Relaxed structures from a DFT study of these cases:
- Ni (Fm-3m)
- pseudomorphic Ni on Cu(110)

They can include metastable forms and reference structures, such as a clean host or a free molecule. Learned potentials proposed many of the starting structures, and made any amorphous part.

Whole layers (Cu11Ni, net moment 0.8 μB), relaxed in r2SCAN+rVV10 with the first 3 atoms held:
12
Lattice="2.5177 0 0 0 3.5606 0 0 0 34.6" pbc="T T F"
Cu 0 0 2
Cu 1.259 1.78 3.259
Cu 0 0 4.518
Cu 1.258 1.779 5.776
Cu 2.517 3.558 7.039
Cu 1.258 1.777 8.295
Cu 2.516 3.556 9.559
Cu 1.257 1.775 10.816
Cu 2.515 3.554 12.079
Cu 1.255 1.773 13.322
Cu 2.514 3.552 14.65
Ni 1.255 1.771 15.734

Whole layers (Cu11Ni, net moment 0.3 μB), relaxed in PBEsol with the first 3 atoms held:
12
Lattice="2.52 0 0 0 3.5638 0 0 0 34.6311" pbc="T T F"
Cu 0 0 2.002
Cu 1.26 1.782 3.262
Cu 0 0 4.522
Cu 1.259 1.781 5.78
Cu 2.518 3.562 7.041
Cu 1.257 1.78 8.3
Cu 2.516 3.561 9.562
Cu 1.255 1.778 10.822
Cu 2.515 3.559 12.082
Cu 1.254 1.777 13.327
Cu 2.513 3.558 14.652
Ni 1.252 1.776 15.707

Whole layers (Cu11Ni, net moment 0.3 μB), relaxed in rev-vdW-DF2 with the first 3 atoms held:
12
Lattice="2.5511 0 0 0 3.6078 0 0 0 35.0588" pbc="T T F"
Cu 0 0 2.026
Cu 1.276 1.804 3.302
Cu 0 0 4.578
Cu 1.275 1.804 5.853
Cu 2.55 3.607 7.129
Cu 1.275 1.803 8.405
Cu 2.55 3.607 9.681
Cu 1.274 1.803 10.959
Cu 2.549 3.607 12.233
Cu 1.273 1.803 13.495
Cu 2.549 3.607 14.84
Ni 1.273 1.803 15.904

Whole layers (Cu11Ni, net moment 0.4 μB), relaxed in RPBE with the first 3 atoms held:
12
Lattice="2.5973 0 0 0 3.6731 0 0 0 35.6934" pbc="T T F"
Cu 0 0 2.063
Cu 1.299 1.837 3.362
Cu 0 0 4.661
Cu 1.297 1.835 5.958
Cu 2.594 3.671 7.257
Cu 1.294 1.833 8.555
Cu 2.592 3.669 9.854
Cu 1.292 1.832 11.155
Cu 2.589 3.668 12.451
Cu 1.29 1.83 13.736
Cu 2.587 3.666 15.108
Ni 1.287 1.829 16.178

Whole layers (Cu11Ni2, net moment 1.2 μB), relaxed in PBEsol with the first 3 atoms held:
13
Lattice="2.52 0 0 0 3.5638 0 0 0 34.6311" pbc="T T F"
Cu 0 0 2.002
Cu 1.26 1.782 3.262
Cu 0 0 4.522
Cu 1.26 1.782 5.779
Cu 0 0 7.042
Cu 1.26 1.782 8.298
Cu 0 0 9.564
Cu 1.26 1.782 10.819
Cu 0 0 12.081
Cu 1.26 1.782 13.346
Cu 0 0 14.567
Ni 1.26 1.782 15.918
Ni 0 0 16.915

Whole layers (Cu11Ni2, net moment 1.2 μB), relaxed in rev-vdW-DF2 with the first 3 atoms held:
13
Lattice="2.5511 0 0 0 3.6078 0 0 0 35.0588" pbc="T T F"
Cu 0 0 2.026
Cu 1.276 1.804 3.302
Cu 0 0 4.578
Cu 1.276 1.804 5.851
Cu 0 0 7.13
Cu 1.276 1.804 8.401
Cu 0 0 9.682
Cu 1.276 1.804 10.952
Cu 0 0 12.23
Cu 1.276 1.804 13.511
Cu 0.001 0 14.745
Ni 1.276 1.804 16.118
Ni 0.001 0 17.119

Whole layers (Cu11Ni2, net moment 1.3 μB), relaxed in RPBE with the first 3 atoms held:
13
Lattice="2.5973 0 0 0 3.6731 0 0 0 35.6934" pbc="T T F"
Cu 0 0 2.063
Cu 1.299 1.837 3.362
Cu 0 0 4.661
Cu 1.299 1.837 5.957
Cu 0 0 7.259
Cu 1.299 1.836 8.553
Cu 0 0 9.858
Cu 1.299 1.836 11.15
Cu 0 0 12.453
Cu 1.299 1.836 13.756
Cu 0 0 15.013
Ni 1.299 1.836 16.415
Ni 0 0 17.423

Whole layers (Cu11Ni2, net moment 1.5 μB), relaxed in r2SCAN+rVV10 with the first 3 atoms held:
13
Lattice="2.5177 0 0 0 3.5606 0 0 0 34.6" pbc="T T F"
Cu 0 0 2
Cu 1.259 1.78 3.259
Cu 0 0 4.518
Cu 1.259 1.78 5.775
Cu 0 0 7.036
Cu 1.259 1.78 8.292
Cu 0.001 0 9.555
Cu 1.26 1.78 10.81
Cu 0.001 0 12.07
Cu 1.26 1.78 13.335
Cu 0.001 0 14.559
Ni 1.26 1.78 15.903
Ni 0.001 0 16.935

Whole layers (Cu11Ni2, net moment 1.4 μB), relaxed in r2SCAN+rVV10 with the first 3 atoms held:
13
Lattice="2.5177 0 0 0 3.5606 0 0 0 34.6" pbc="T T F"
Cu 0 0 2
Cu 1.259 1.78 3.259
Cu 0 0 4.518
Cu 1.259 1.78 5.775
Cu 0 0 7.034
Cu 1.259 1.78 8.29
Cu 0 0 9.553
Cu 1.259 1.78 10.804
Cu 0 0 12.076
Cu 1.259 1.78 13.305
Cu 0 0 14.628
Ni 1.259 1.78 15.731
Ni 1.259 0 17.054

Whole layers (Cu11Ni2, net moment 1.5 μB), relaxed in r2SCAN+rVV10 with the first 3 atoms held:
13
Lattice="2.5177 0 0 0 3.5606 0 0 0 34.6" pbc="T T F"
Cu 0 0 2
Cu 1.259 1.78 3.259
Cu 0 0 4.518
Cu 1.259 1.78 5.775
Cu 0 0 7.036
Cu 1.259 1.78 8.29
Cu 0 0 9.553
Cu 1.259 1.78 10.809
Cu 0 0 12.06
Cu 1.259 1.78 13.352
Cu 0 0 14.512
Ni 0 1.78 16.017
Ni 1.259 0 16.83

Whole layers (Cu11Ni2, net moment 1.7 μB), relaxed in r2SCAN+rVV10 with the first 3 atoms held:
13
Lattice="2.5177 0 0 0 3.5606 0 0 0 34.6" pbc="T T F"
Cu 0 0 2
Cu 1.259 1.78 3.259
Cu 0 0 4.518
Cu 1.259 1.78 5.775
Cu 0 0 7.033
Cu 1.259 1.78 8.29
Cu 0 3.56 9.547
Cu 1.259 1.78 10.81
Cu 0 3.56 12.046
Cu 1.259 1.777 13.363
Cu 0 3.555 14.486
Ni 0 1.777 15.941
Ni 0 0.01 17.244

Whole layers (Cu11Ni3, net moment 1.7 μB), relaxed in PBEsol with the first 3 atoms held:
14
Lattice="2.52 0 0 0 3.5638 0 0 0 34.6311" pbc="T T F"
Cu 0 0 2.002
Cu 1.26 1.782 3.262
Cu 0 0 4.522
Cu 1.26 1.782 5.779
Cu 0.001 0 7.042
Cu 1.261 1.782 8.299
Cu 0.001 0 9.562
Cu 1.261 1.782 10.821
Cu 0.001 0 12.08
Cu 1.261 1.782 13.343
Cu 0.001 0 14.597
Ni 1.261 1.782 15.823
Ni 0.001 0 17.08
Ni 1.261 1.782 18.117

Whole layers (Cu11Ni3, net moment 1.7 μB), relaxed in rev-vdW-DF2 with the first 3 atoms held:
14
Lattice="2.5511 0 0 0 3.6078 0 0 0 35.0588" pbc="T T F"
Cu 0 0 2.026
Cu 1.276 1.804 3.302
Cu 0 0 4.578
Cu 1.276 1.804 5.851
Cu 0 0 7.129
Cu 1.275 1.804 8.402
Cu 2.551 0 9.681
Cu 1.275 1.804 10.955
Cu 2.551 0 12.23
Cu 1.275 1.804 13.508
Cu 2.55 0 14.777
Ni 1.275 1.804 16.014
Ni 2.55 0 17.283
Ni 1.275 1.804 18.33

Whole layers (Cu11Ni3, net moment 1.9 μB), relaxed in RPBE with the first 3 atoms held:
14
Lattice="2.5973 0 0 0 3.6731 0 0 0 35.6934" pbc="T T F"
Cu 0 0 2.063
Cu 1.299 1.837 3.362
Cu 0 0 4.661
Cu 1.298 1.836 5.957
Cu 2.597 0 7.259
Cu 1.298 1.836 8.555
Cu 2.597 0 9.856
Cu 1.298 1.836 11.154
Cu 2.596 0 12.452
Cu 1.298 1.836 13.755
Cu 2.596 0 15.047
Ni 1.297 1.836 16.313
Ni 2.596 0 17.597
Ni 1.297 1.836 18.65

Whole layers (Cu11Ni3, net moment 2.2 μB), relaxed in r2SCAN+rVV10 with the first 3 atoms held:
14
Lattice="2.5177 0 0 0 3.5606 0 0 0 34.6" pbc="T T F"
Cu 0 0 2
Cu 1.259 1.78 3.259
Cu 0 0 4.518
Cu 1.259 1.78 5.776
Cu 0 0 7.037
Cu 1.259 1.78 8.293
Cu 0 0 9.556
Cu 1.259 1.78 10.811
Cu 0 3.56 12.077
Cu 1.259 1.78 13.316
Cu 0 0 14.624
Ni 1.259 1.781 15.732
Ni 1.259 3.546 17.085
Ni 1.259 1.739 18.41

Whole layers (Cu11Ni3, net moment 2.1 μB), relaxed in r2SCAN+rVV10 with the first 3 atoms held:
14
Lattice="2.5177 0 0 0 3.5606 0 0 0 34.6" pbc="T T F"
Cu 0 0 2
Cu 1.259 1.78 3.259
Cu 0 0 4.518
Cu 1.259 1.78 5.775
Cu 0 0 7.039
Cu 1.259 1.78 8.295
Cu 0 0 9.557
Cu 1.259 1.78 10.819
Cu 0 0 12.062
Cu 1.259 1.78 13.375
Cu 0 0 14.51
Ni 0 1.78 16.012
Ni 1.259 0 16.824
Ni 1.259 1.78 18.196

Whole layers (Cu11Ni3, net moment 2.5 μB), relaxed in r2SCAN+rVV10 with the first 3 atoms held:
14
Lattice="2.5177 0 0 0 3.5606 0 0 0 34.6" pbc="T T F"
Cu 0 0 2
Cu 1.259 1.78 3.259
Cu 0 0 4.518
Cu 1.259 1.78 5.776
Cu 0 0 7.037
Cu 1.259 1.78 8.294
Cu 0 0 9.553
Cu 1.259 1.78 10.819
Cu 0 3.56 12.053
Cu 1.259 1.781 13.383
Cu 0 0.003 14.491
Ni 0 1.783 15.95
Ni 0 0.003 17.38
Ni 1.259 1.768 18.139

Whole layers (Cu11Ni3, net moment 2.1 μB), relaxed in r2SCAN+rVV10 with the first 3 atoms held:
14
Lattice="2.5177 0 0 0 3.5606 0 0 0 34.6" pbc="T T F"
Cu 0 0 2
Cu 1.259 1.78 3.259
Cu 0 0 4.518
Cu 1.258 1.78 5.776
Cu 2.515 0 7.041
Cu 1.255 1.78 8.296
Cu 2.513 0 9.561
Cu 1.253 1.78 10.817
Cu 2.51 0 12.081
Cu 1.25 1.78 13.339
Cu 2.508 0 14.598
Ni 1.247 1.78 15.839
Ni 2.505 0 17.08
Ni 1.246 1.78 18.129

Whole layers (Cu11Ni), relaxed in r2SCAN+rVV10 with the first 3 atoms held:
12
Lattice="2.5177 0 0 0 3.5606 0 0 0 34.6" pbc="T T F"
Cu 0 0 2
Cu 1.259 1.78 3.259
Cu 0 0 4.518
Cu 1.259 1.78 5.777
Cu 0 0 7.042
Cu 1.259 1.78 8.298
Cu 0 0 9.565
Cu 1.259 1.78 10.819
Cu 0 0 12.086
Cu 1.259 1.78 13.328
Ni 0 0 14.597
Cu 1.259 1.78 15.731

Whole layers (Cu11Ni), relaxed in PBEsol with the first 3 atoms held:
12
Lattice="2.52 0 0 0 3.5638 0 0 0 34.6311" pbc="T T F"
Cu 0 0 2.002
Cu 1.26 1.782 3.262
Cu 0 0 4.522
Cu 1.26 1.782 5.779
Cu 0 0 7.044
Cu 1.26 1.782 8.301
Cu 0 0 9.568
Cu 1.26 1.782 10.822
Cu 0 0 12.089
Cu 1.26 1.782 13.329
Ni 0 0 14.6
Cu 1.26 1.782 15.731

Whole layers (Cu11Ni), relaxed in rev-vdW-DF2 with the first 3 atoms held:
12
Lattice="2.5511 0 0 0 3.6078 0 0 0 35.0588" pbc="T T F"
Cu 0 0 2.026
Cu 1.276 1.804 3.302
Cu 0 0 4.578
Cu 1.276 1.804 5.852
Cu 0 0 7.134
Cu 1.276 1.804 8.406
Cu 0 0 9.69
Cu 1.276 1.804 10.96
Cu 0 0 12.243
Cu 1.276 1.804 13.5
Ni 0 0 14.781
Cu 1.276 1.804 15.932

Whole layers (Cu11Ni), relaxed in RPBE with the first 3 atoms held:
12
Lattice="2.5973 0 0 0 3.6731 0 0 0 35.6934" pbc="T T F"
Cu 0 0 2.063
Cu 1.299 1.837 3.362
Cu 0 0 4.661
Cu 1.299 1.837 5.958
Cu 0 0 7.262
Cu 1.299 1.837 8.558
Cu 0 0 9.863
Cu 1.299 1.837 11.156
Cu 0 0 12.463
Cu 1.299 1.837 13.742
Ni 0 0 15.044
Cu 1.299 1.837 16.209
